Relaxed crystal structures

YCu2Ge2 (I4/mmm), relaxed in r2SCAN:
{"group": "I4/mmm", "cell": {"a": 4.033, "c": 10.257}, "sites": [["Y", "2a", 0, 0, 0], ["Cu", "4d", 0, 0.5, 0.25], ["Ge", "4e", 0, 0, 0.3805]]}

Sc4CoGe8 (Pmm2), relaxed in r2SCAN:
{"group": "Pmm2", "cell": {"a": 3.853, "b": 3.924, "c": 15.252}, "sites": [["Sc", "1a", 0, 0, 0], ["Sc", "1b", 0, 0.5, 0.4931], ["Sc", "1c", 0.5, 0, 0.2043], ["Sc", "1d", 0.5, 0.5, 0.7043], ["Co", "1a", 0, 0, 0.7886], ["Ge", "1a", 0, 0, 0.3495], ["Ge", "1a", 0, 0, 0.642], ["Ge", "1b", 0, 0.5, 0.1592], ["Ge", "1b", 0, 0.5, 0.8638], ["Ge", "1c", 0.5, 0, 0.5349], ["Ge", "1c", 0.5, 0, 0.8654], ["Ge", "1d", 0.5, 0.5, 0.0488], ["Ge", "1d", 0.5, 0.5, 0.3468]]}

Ni3InGe2 (P6/mmm), relaxed in r2SCAN:
{"group": "P6/mmm", "cell": {"a": 5.17, "c": 3.814}, "sites": [["Ni", "3f", 0.5, 0, 0], ["In", "1a", 0, 0, 0], ["Ge", "2d", "1/3", "2/3", 0.5]]}

Sc3GeTe2 (Fddd), relaxed in r2SCAN:
{"group": "Fddd", "origin": 2, "cell": {"a": 8.202, "b": 11.561, "c": 24.369}, "sites": [["Sc", "16e", 0.3449, 0.125, 0.125], ["Sc", "32h", 0.1099, 0.3605, 0.2138], ["Ge", "16g", 0.125, 0.125, 0.0415], ["Te", "16g", 0.125, 0.125, 0.3783], ["Te", "16g", 0.125, 0.125, 0.5442]]}

Sc3GeTe2 (R-3m), relaxed in r2SCAN:
{"group": "R-3m", "cell": {"a": 4.063, "c": 30.449}, "sites": [["Ge", "3a", 0, 0, 0], ["Sc", "3b", 0, 0, 0.5], ["Sc", "6c", 0, 0, 0.3789], ["Te", "6c", 0, 0, 0.2245]]}

DyAl2Ge2 (P-3m1), relaxed in r2SCAN:
{"group": "P-3m1", "cell": {"a": 4.234, "c": 6.629}, "sites": [["Dy", "1a", 0, 0, 0], ["Al", "2d", "1/3", "2/3", 0.3562], ["Ge", "2d", "1/3", "2/3", 0.7411]]}
